Relaxed structures from a DFT study of B2H6 adsorbed on Ru(0001), with a quarter layer of O in hcp hollows (2×2)

They can include metastable forms and reference structures, such as a clean host or a free molecule. Learned potentials proposed many of the starting structures, and made any amorphous part.

A slab (B2H6O4Ru64), relaxed in RPBE with the first 32 atoms held:
76
Lattice="10.939 0 0 -5.4695 9.4735 0 0 0 28.392" pbc="T T F"
Ru 0 1.579 5.07
Ru 2.735 1.579 5.07
Ru 5.47 1.579 5.07
Ru 8.204 1.579 5.07
Ru -1.368 3.947 5.07
Ru 1.368 3.947 5.07
Ru 4.102 3.947 5.07
Ru 6.837 3.947 5.07
Ru -2.735 6.316 5.07
Ru 0 6.316 5.07
Ru 2.735 6.316 5.07
Ru 5.469 6.316 5.07
Ru -4.102 8.684 5.07
Ru -1.368 8.684 5.07
Ru 1.368 8.684 5.07
Ru 4.102 8.684 5.07
Ru 1.368 0.79 7.226
Ru 4.102 0.79 7.226
Ru 6.837 0.79 7.226
Ru 9.572 0.79 7.226
Ru 0 3.158 7.226
Ru 2.735 3.158 7.226
Ru 5.469 3.158 7.226
Ru 8.204 3.158 7.226
Ru -1.368 5.526 7.226
Ru 1.368 5.526 7.226
Ru 4.102 5.526 7.226
Ru 6.837 5.526 7.226
Ru -2.735 7.895 7.226
Ru 0 7.895 7.226
Ru 2.735 7.895 7.226
Ru 5.47 7.895 7.226
Ru -0.001 1.588 9.342
Ru 5.482 1.587 9.342
Ru 8.204 1.541 9.394
Ru 2.738 1.553 9.374
Ru -1.352 3.969 9.396
Ru 1.333 3.965 9.388
Ru 4.14 3.961 9.389
Ru 6.824 3.97 9.39
Ru -2.73 6.31 9.355
Ru 0.006 6.294 9.384
Ru 2.738 6.296 9.362
Ru 5.474 6.297 9.384
Ru -4.086 8.699 9.375
Ru -1.38 8.7 9.374
Ru 1.39 8.696 9.394
Ru 4.084 8.697 9.391
Ru 2.736 3.155 11.396
Ru 0 7.888 11.409
Ru 5.472 7.89 11.41
Ru 1.46 0.739 11.489
Ru 4.014 0.741 11.487
Ru 6.892 0.71 11.542
Ru 9.522 0.714 11.539
Ru 0.03 3.193 11.505
Ru 5.44 3.196 11.507
Ru 1.312 5.47 11.501
Ru 4.165 5.468 11.499
Ru -2.735 8.025 11.463
Ru 2.736 7.962 11.502
Ru 8.205 3.177 11.564
Ru -1.276 5.48 11.646
Ru 6.753 5.488 11.646
H 8.217 1.675 12.544
O 0.071 1.506 12.673
O 5.407 1.505 12.671
O 2.741 6.315 12.667
O -2.726 6.54 12.668
H -0.997 5.066 13.336
H 6.464 5.081 13.332
B -1.828 4.002 13.394
B 7.291 4.008 13.387
H -1.214 3.309 14.165
H 6.668 3.317 14.153
H 8.2 4.577 14.2
